Relaxed surfaces of Al13AsP10S3 (P3)

Miller indices refer to the conventional cell with roughly a = 10.1 Å, c = 6.3 Å. A slab's termination, or an adsorbate's site, needn't be the most stable one. Unless it was free, the lattice is the bulk crystal's, which may come from another functional.

A (10-10) slab (26 Al, 2 As, 20 P and 6 S atoms), relaxed in r2SCAN+rVV10 with the first 26 atoms held:
54
Lattice="6.2884 0 0 0 10.179 0 0 0 30.8228" pbc="T T F"
Al 3.181 4.374 11.253
P 2.362 8.736 12.077
Al 6.285 8.773 12.096
Al 3.116 0.754 12.461
P 5.494 0.806 12.462
As 2.205 5.089 13.303
Al 3.181 7.223 13.709
S 5.51 7.343 13.718
Al 0.003 1.493 14.589
P 2.367 1.48 14.576
Al 3.181 3.672 14.949
S 5.51 3.604 15.048
Al 0.003 8.001 15.775
P 2.367 7.997 15.793
Al 3.134 0 16.242
P 5.507 0 16.242
P 2.362 4.328 17.075
Al 6.285 4.294 17.097
P 5.494 6.503 17.434
Al 3.116 6.528 17.479
Al 0.003 0.685 18.362
P 2.367 0.703 18.356
Al 3.116 2.897 18.785
P 5.494 2.871 18.83
Al 6.285 7.291 19.533
P 2.362 7.294 19.574
P 2.435 2.822 6.804
P 5.561 5.224 7.288
Al 0.283 3.174 7.472
Al 3.391 4.656 7.788
P 2.447 9.352 8.044
Al 3.059 1.383 8.574
P 5.482 1.452 8.656
Al 0.315 9.586 8.732
P 2.375 5.825 9.533
Al 6.279 5.775 9.451
Al 3.093 8.075 9.894
P 5.49 7.968 10.005
P 2.379 2.195 10.73
Al 0.006 2.251 10.773
S 5.518 4.375 11.151
S 5.498 9.412 19.956
Al 3.155 9.459 20.076
P 2.37 3.638 20.904
Al 6.271 3.629 20.973
Al 3.106 5.854 21.349
P 5.504 5.893 21.258
Al 3.528 1.99 22.115
As 2.257 10.165 22.235
S 5.575 2.395 22.689
Al 0.29 7.015 23.025
Al 3.503 8.436 23.332
P 2.434 6.403 23.523
S 5.54 8.563 24.142

A (10-10) slab (26 Al, 2 As, 20 P and 6 S atoms), relaxed in r2SCAN+rVV10 with the first 23 atoms held:
54
Lattice="6.2884 0 0 0 10.179 0 0 0 30.7091" pbc="T T F"
Al 0.003 5.775 12.018
P 2.367 5.792 12.013
Al 3.116 7.987 12.442
P 5.494 7.96 12.486
P 2.362 2.204 13.23
Al 6.285 2.202 13.19
S 5.51 4.322 13.617
Al 3.181 4.374 13.725
P 2.362 8.736 14.549
Al 6.285 8.773 14.567
Al 3.116 0.754 14.933
P 5.494 0.806 14.934
As 2.205 5.089 15.775
Al 3.181 7.223 16.18
S 5.51 7.343 16.19
P 2.367 1.48 17.048
Al 0.003 1.493 17.06
Al 3.181 3.672 17.421
S 5.51 3.604 17.519
Al 0.003 8.001 18.247
P 2.367 7.997 18.265
Al 3.134 0 18.714
P 5.507 0 18.714
As 2.368 10.138 6.748
S 5.579 2.332 7.326
Al 3.508 1.761 7.716
P 2.434 6.49 8.022
Al 3.102 8.689 8.535
Al 0.308 6.708 8.723
S 5.512 8.684 8.72
Al 0.011 2.869 9.343
P 2.386 2.925 9.445
Al 3.109 5.162 9.821
P 5.499 5.057 9.915
P 2.369 9.415 10.719
Al 0.001 9.422 10.764
Al 3.117 1.443 11.129
P 5.499 1.438 11.102
Al 6.287 4.296 19.541
P 2.37 4.309 19.576
Al 3.11 6.528 19.94
P 5.494 6.51 19.915
Al 0.02 0.68 20.813
P 2.38 0.719 20.848
P 5.5 2.86 21.291
Al 3.106 2.918 21.351
Al 6.245 7.224 22.055
P 2.346 7.263 22.102
Al 3.26 9.406 22.419
S 5.558 9.413 22.462
Al 0.275 4.07 22.991
Al 3.386 5.526 23.272
P 2.417 3.472 23.538
P 5.556 5.932 23.883

A (11-20) slab (39 Al, 3 As, 30 P and 9 S atoms), relaxed in r2SCAN+rVV10 with the first 39 atoms held:
81
Lattice="6.2884 0 0 0 17.6305 0 0 0 29.229" pbc="T T F"
Al 3.181 10.461 11.289
P 2.362 16.404 11.314
Al 6.285 16.423 11.278
S 5.51 10.559 11.357
Al 0.003 2.472 12.049
P 2.367 2.49 12.053
Al 3.116 14.297 12.063
P 5.494 14.341 12.09
S 5.51 0.414 12.707
Al 3.181 0.405 12.827
Al 6.285 6.23 12.759
P 2.362 6.27 12.756
P 5.494 4.13 13.547
Al 3.116 4.176 13.522
Al 0.003 10.1 13.467
P 2.367 10.088 13.481
Al 3.116 7.973 14.207
P 5.494 7.974 14.155
Al 0.003 13.874 14.275
P 2.367 13.868 14.258
As 2.205 0 14.961
Al 3.134 11.754 14.961
P 5.507 11.754 14.961
P 2.362 3.771 15.722
S 5.51 15.472 15.728
Al 3.181 15.58 15.677
Al 6.285 3.794 15.756
Al 3.181 1.645 16.378
S 5.51 1.744 16.446
P 2.362 7.589 16.403
Al 6.285 7.607 16.367
Al 0.003 11.287 17.139
P 2.367 11.305 17.143
Al 3.116 5.482 17.153
P 5.494 5.526 17.18
S 5.51 9.23 17.797
Al 6.285 15.045 17.848
P 2.362 15.085 17.846
Al 3.181 9.22 17.916
P 2.45 11.385 6.77
S 5.529 9.175 7.329
P 2.476 15.129 7.477
Al 0.35 11.031 7.569
Al 3.489 9.714 7.959
P 2.482 1.281 8.199
Al 0.352 14.926 8.162
Al 3.066 13.026 8.339
P 5.494 12.907 8.481
Al 0.341 1.138 8.835
P 2.458 5.049 8.947
Al 3.043 16.787 9.046
P 5.471 16.752 9.063
Al 0.332 4.913 9.649
Al 3.037 2.925 9.788
P 5.467 2.906 9.84
As 2.289 8.8 9.794
Al 3.146 6.657 10.512
S 5.529 6.633 10.618
P 2.382 12.59 10.611
Al 0.015 12.609 10.702
P 2.364 1.271 18.579
Al 6.266 1.381 18.616
P 5.516 12.94 18.646
Al 3.134 13.001 18.6
P 5.505 16.821 19.218
Al 6.223 5.015 19.439
P 2.359 5.072 19.382
Al 3.113 16.786 19.363
Al 3.47 3.035 19.598
As 2.206 8.828 20.134
P 5.621 2.896 20.258
Al 3.565 6.887 20.287
P 2.376 12.597 20.838
S 5.616 6.618 20.875
Al 6.244 12.588 20.922
Al 3.572 10.575 20.999
Al 0.258 15.964 21.148
P 2.423 16.575 21.596
S 5.618 10.579 21.67
Al 3.422 14.514 21.696
P 5.587 14.31 22.392

A (12-30) slab (52 Al, 4 As, 40 P and 12 S atoms), relaxed in r2SCAN+rVV10 with the first 54 atoms held:
108
Lattice="6.2884 0 0 0 26.9311 0 0 0 25.1357" pbc="T T F"
As 2.205 1.924 10.348
P 2.362 9.648 10.331
Al 6.285 9.66 10.292
Al 6.285 17.243 10.341
P 2.362 17.283 10.331
Al 0.003 21.178 10.305
P 2.367 21.169 10.321
P 2.362 5.771 10.383
Al 6.285 5.799 10.413
Al 0.003 13.419 10.355
P 2.367 13.437 10.355
Al 0.003 25.036 10.386
P 2.367 25.027 10.369
Al 3.181 0.045 11.439
Al 3.181 3.807 11.43
S 5.51 11.523 11.389
Al 3.116 19.229 11.433
P 5.494 19.22 11.382
S 5.51 3.917 11.477
Al 3.116 7.721 11.465
P 5.494 7.77 11.483
Al 3.181 11.537 11.508
P 5.494 15.331 11.512
Al 3.116 15.371 11.479
Al 3.134 23.084 11.459
P 5.507 23.084 11.459
S 5.51 26.88 11.51
Al 0.003 3.865 13.637
Al 6.285 19.278 13.624
P 2.367 3.856 13.653
Al 0.003 7.723 13.717
P 2.367 7.714 13.701
As 2.205 11.542 13.68
P 2.362 15.389 13.715
Al 6.285 15.417 13.744
P 2.362 19.267 13.663
Al 0.003 23.037 13.686
P 2.367 23.056 13.687
P 2.362 26.901 13.663
Al 6.285 26.861 13.673
P 5.494 1.907 14.714
S 5.51 21.141 14.721
Al 3.116 1.916 14.765
Al 3.134 5.771 14.791
P 5.507 5.771 14.791
S 5.51 9.567 14.842
Al 3.181 9.664 14.771
Al 3.181 13.425 14.762
S 5.51 13.535 14.809
Al 3.116 17.339 14.797
P 5.494 17.388 14.815
Al 3.181 21.155 14.84
P 5.494 24.949 14.844
Al 3.116 24.989 14.81
As 2.471 19.241 6.746
P 2.467 0.035 6.808
P 2.463 3.838 6.823
P 2.471 7.659 6.823
P 2.478 11.531 6.806
P 2.461 15.389 6.845
P 2.448 23.116 6.866
Al 0.364 0.063 7.548
Al 0.34 7.638 7.504
Al 0.336 11.534 7.452
Al 0.366 3.797 7.583
Al 0.341 15.394 7.555
Al 0.332 23.139 7.587
S 5.42 1.935 7.726
Al 3.037 9.607 8.026
Al 3.037 13.465 8.043
Al 3.102 17.343 8.025
Al 3.098 21.143 8.016
Al 3.051 1.927 8.074
Al 3.028 5.745 8.068
P 5.466 9.587 8.059
P 5.465 13.446 8.111
S 5.518 21.267 8.147
Al 3.02 25.045 8.054
P 5.458 5.714 8.188
S 5.521 17.242 8.181
P 5.449 25.1 8.167
P 2.35 1.923 17.036
Al 6.244 1.865 16.965
Al 6.246 5.859 17.029
P 2.327 9.601 17.029
P 2.332 13.495 17.018
Al 6.205 13.494 17.035
P 2.352 5.778 17.062
Al 6.202 9.571 17.066
P 2.361 17.345 17.066
Al 6.225 17.295 17.118
As 2.206 21.164 17.102
P 2.358 24.977 17.082
Al 6.228 25.054 17.134
Al 3.45 11.557 17.6
Al 3.503 15.406 17.644
Al 3.574 19.288 17.609
Al 3.581 23.023 17.615
Al 3.482 26.909 17.648
Al 3.487 7.717 17.671
Al 3.338 3.844 17.881
S 5.59 3.847 18.045
P 5.609 11.53 18.194
S 5.622 19.136 18.245
P 5.628 0.083 18.315
P 5.642 15.364 18.32
S 5.614 23.244 18.291
P 5.627 7.667 18.358

A (21-30) slab (52 Al, 4 As, 40 P and 12 S atoms), relaxed in r2SCAN+rVV10 with the first 39 atoms held:
108
Lattice="6.2884 0 0 0 26.9311 0 0 0 27.1217" pbc="T T F"
P 5.494 22.32 11.168
As 2.205 7.695 11.277
S 5.51 5.43 11.623
Al 3.181 5.546 11.592
Al 0.003 17.895 11.719
P 2.367 17.881 11.73
Al 3.116 15.666 12.043
P 5.494 15.677 11.992
Al 0.003 1.054 12.217
P 2.367 1.071 12.224
S 5.51 25.84 12.474
Al 3.181 25.809 12.59
P 2.362 11.254 12.737
Al 6.285 11.27 12.775
Al 3.181 9.042 12.98
S 5.51 9.126 13.065
Al 0.003 21.448 13.226
P 2.367 21.445 13.208
Al 3.134 19.236 13.498
P 5.507 19.236 13.498
Al 6.285 4.61 13.624
P 2.362 4.65 13.629
Al 3.116 2.449 13.985
P 5.494 2.399 14.001
P 2.362 14.874 14.128
Al 6.285 14.899 14.095
Al 3.116 12.663 14.465
P 5.494 12.702 14.5
As 2.205 25.007 14.609
Al 3.181 22.859 14.924
S 5.51 22.743 14.954
Al 0.003 8.277 15.051
P 2.367 8.262 15.062
P 5.494 6.059 15.324
Al 3.116 6.048 15.375
Al 0.003 18.367 15.549
P 2.367 18.383 15.556
S 5.51 16.222 15.806
Al 3.181 16.19 15.922
P 2.415 23.97 6.804
P 5.532 21.537 7.245
P 2.375 7.303 7.304
Al 0.273 23.567 7.472
As 2.39 17.36 7.685
Al 3.357 22.09 7.719
P 5.5 4.961 7.81
Al 0.268 6.967 8.075
P 2.459 0.643 8.178
S 5.515 14.796 8.195
Al 3.306 5.456 8.26
Al 3.478 15.506 8.585
Al 3.058 25.338 8.619
P 2.416 10.83 8.691
P 5.478 25.278 8.682
Al 0.318 0.373 8.814
S 5.377 8.762 8.769
Al 3.029 8.62 9.163
Al 0.297 10.552 9.367
P 2.346 20.842 9.412
Al 6.246 20.886 9.382
Al 3.165 18.581 9.565
S 5.513 18.746 9.749
Al 6.264 4.136 9.844
P 2.351 4.093 9.899
Al 3.106 1.837 10.077
P 5.494 1.917 10.165
Al 6.274 14.289 10.2
P 2.362 14.273 10.297
Al 3.081 12.038 10.578
P 5.471 12.058 10.723
Al 0.008 24.494 10.795
P 2.378 24.51 10.774
Al 3.111 22.277 11.131
Al 6.287 1.606 16.068
P 2.369 1.656 16.092
Al 3.177 26.36 16.301
S 5.506 26.421 16.436
P 2.38 11.855 16.578
Al 6.286 11.939 16.615
P 5.504 9.659 16.798
Al 3.116 9.625 16.883
P 2.349 21.936 16.963
Al 6.253 21.986 17.008
P 5.503 19.718 17.33
Al 0.011 5.216 17.38
Al 3.104 19.721 17.394
P 2.375 5.207 17.482
P 5.513 3.039 17.826
Al 3.129 2.977 17.904
Al 3.55 13.449 17.858
As 2.263 15.421 18.065
Al 3.406 23.523 18.264
Al 0.336 8.48 18.411
S 5.586 12.995 18.442
P 2.335 25.583 18.439
Al 6.211 25.516 18.484
Al 3.351 6.971 18.586
P 5.575 23.291 18.83
Al 0.299 18.529 19.037
S 5.54 6.592 19.126
P 2.449 8.978 19.098
Al 3.511 17.088 19.252
Al 0.278 1.764 19.503
P 2.446 19.108 19.559
Al 3.428 0.278 19.709
P 2.433 2.326 20.045
S 5.548 16.911 20.056
P 5.582 26.822 20.357

A (41-50) slab (78 Al, 6 As, 60 P and 18 S atoms), relaxed in r2SCAN+rVV10 with the first 54 atoms held:
162
Lattice="6.2884 0 0 0 46.646 0 0 0 23.683" pbc="T T F"
S 5.51 17.788 10.813
Al 6.285 33.262 10.841
Al 3.181 37.741 10.837
P 5.494 44.449 10.807
Al 0.003 0.037 10.854
P 2.367 0.021 10.863
Al 3.116 4.462 10.901
P 5.494 4.495 10.941
P 2.362 6.699 10.882
Al 6.285 6.728 10.854
Al 3.134 11.106 10.882
P 5.507 11.106 10.882
Al 0.003 13.334 10.929
P 2.367 13.334 10.911
Al 3.181 17.741 10.922
Al 0.003 19.948 10.864
P 2.367 19.963 10.874
S 5.51 24.364 10.901
Al 3.181 24.483 10.888
As 2.205 26.655 10.882
P 5.494 31.02 10.899
Al 3.116 31.071 10.89
P 2.362 33.301 10.852
S 5.51 37.812 10.933
P 2.362 39.965 10.913
Al 3.116 44.431 10.856
Al 6.285 39.975 10.952
S 5.51 7.793 12.736
P 5.494 34.453 12.731
Al 3.134 1.111 12.806
P 5.507 1.111 12.806
P 2.367 3.338 12.834
Al 3.181 7.745 12.846
Al 0.003 9.952 12.788
P 2.367 9.968 12.798
S 5.51 14.368 12.825
Al 3.181 14.487 12.811
As 2.205 16.659 12.806
P 5.494 21.025 12.823
Al 3.116 21.076 12.814
P 2.362 23.306 12.776
Al 6.285 23.266 12.765
Al 3.181 27.745 12.761
P 2.362 29.969 12.836
Al 3.116 34.435 12.78
Al 0.003 36.688 12.777
P 2.367 36.672 12.786
Al 3.116 41.112 12.825
P 2.362 43.349 12.806
Al 6.285 43.378 12.778
Al 0.003 3.338 12.853
S 5.51 27.817 12.857
Al 6.285 29.979 12.876
P 5.494 41.146 12.864
S 5.506 37.83 6.684
As 2.415 0.094 6.776
P 2.411 6.726 6.833
P 2.428 13.5 6.823
P 5.565 17.663 6.826
P 2.423 20.119 6.84
P 5.534 4.256 6.929
P 2.387 26.832 6.888
P 5.55 31.017 6.862
P 2.416 33.449 6.874
P 2.403 40.102 6.858
S 5.527 44.139 6.927
P 5.525 24.441 7.038
S 5.538 11.159 7.077
Al 0.257 6.233 7.434
Al 3.401 18.134 7.431
Al 0.258 19.651 7.418
Al 3.462 38.152 7.425
Al 3.484 44.755 7.41
Al 3.354 4.714 7.468
Al 0.305 13.13 7.548
Al 3.326 24.85 7.538
Al 3.376 31.465 7.454
Al 0.27 32.964 7.499
Al 0.271 39.573 7.482
Al 3.359 11.594 7.629
Al 0.28 26.378 7.652
Al 3.166 1.016 8.834
Al 6.265 43.311 8.839
Al 3.111 7.684 8.851
P 5.497 7.785 8.87
P 2.375 9.97 8.921
Al 3.094 14.42 8.915
P 2.366 16.687 8.943
Al 6.271 16.761 8.871
Al 3.109 21.066 8.884
P 5.499 21.09 8.942
Al 3.143 27.731 8.935
S 5.48 27.865 8.947
P 2.355 29.973 8.939
Al 6.26 30.02 8.857
Al 3.158 34.474 8.877
As 2.255 36.689 8.885
Al 3.095 41.064 8.891
P 2.358 43.309 8.917
S 5.516 1.157 9.009
P 2.343 3.286 8.99
Al 6.241 3.318 8.975
Al 0.014 9.991 8.969
P 5.48 14.509 9.034
P 2.345 23.311 8.986
Al 6.252 23.336 8.96
S 5.538 34.368 8.971
P 5.493 41.01 8.999
Al 0.006 33.34 14.649
P 5.494 10.984 14.746
P 2.342 13.275 14.683
Al 6.246 13.252 14.736
P 5.483 24.477 14.651
P 2.36 26.675 14.726
P 2.371 33.297 14.744
P 5.497 37.819 14.687
S 5.51 44.433 14.658
P 2.34 46.585 14.713
Al 3.155 4.431 14.824
S 5.53 4.383 14.775
As 2.278 6.703 14.816
Al 3.096 11.021 14.822
Al 3.133 17.729 14.766
S 5.468 17.886 14.796
P 2.35 19.986 14.781
Al 3.089 24.41 14.772
Al 6.261 26.724 14.776
Al 3.114 31.027 14.83
P 5.502 31.123 14.809
Al 3.107 37.812 14.774
P 2.373 40.038 14.812
Al 3.162 44.337 14.845
Al 6.238 46.605 14.765
Al 6.257 20.041 14.866
Al 0 40.13 14.867
Al 0.269 16.335 16.024
Al 3.314 14.808 16.143
Al 3.324 34.883 16.114
Al 0.323 36.448 16.123
Al 3.353 1.386 16.221
Al 0.239 2.87 16.173
Al 0.232 23.054 16.211
Al 3.484 8.127 16.278
Al 0.313 9.522 16.251
Al 3.359 21.493 16.252
Al 3.393 28.098 16.253
Al 0.272 29.623 16.285
Al 3.511 41.501 16.323
P 5.514 14.395 16.638
S 5.528 34.462 16.562
P 5.527 0.917 16.796
P 2.385 3.388 16.793
P 2.373 16.794 16.792
P 5.538 21.086 16.838
P 2.395 23.495 16.823
P 5.565 27.638 16.829
S 5.522 40.785 16.825
P 2.433 10.106 16.861
P 2.433 30.094 16.873
P 2.442 36.809 16.874
As 2.367 43.428 16.898
S 5.51 7.848 17.099
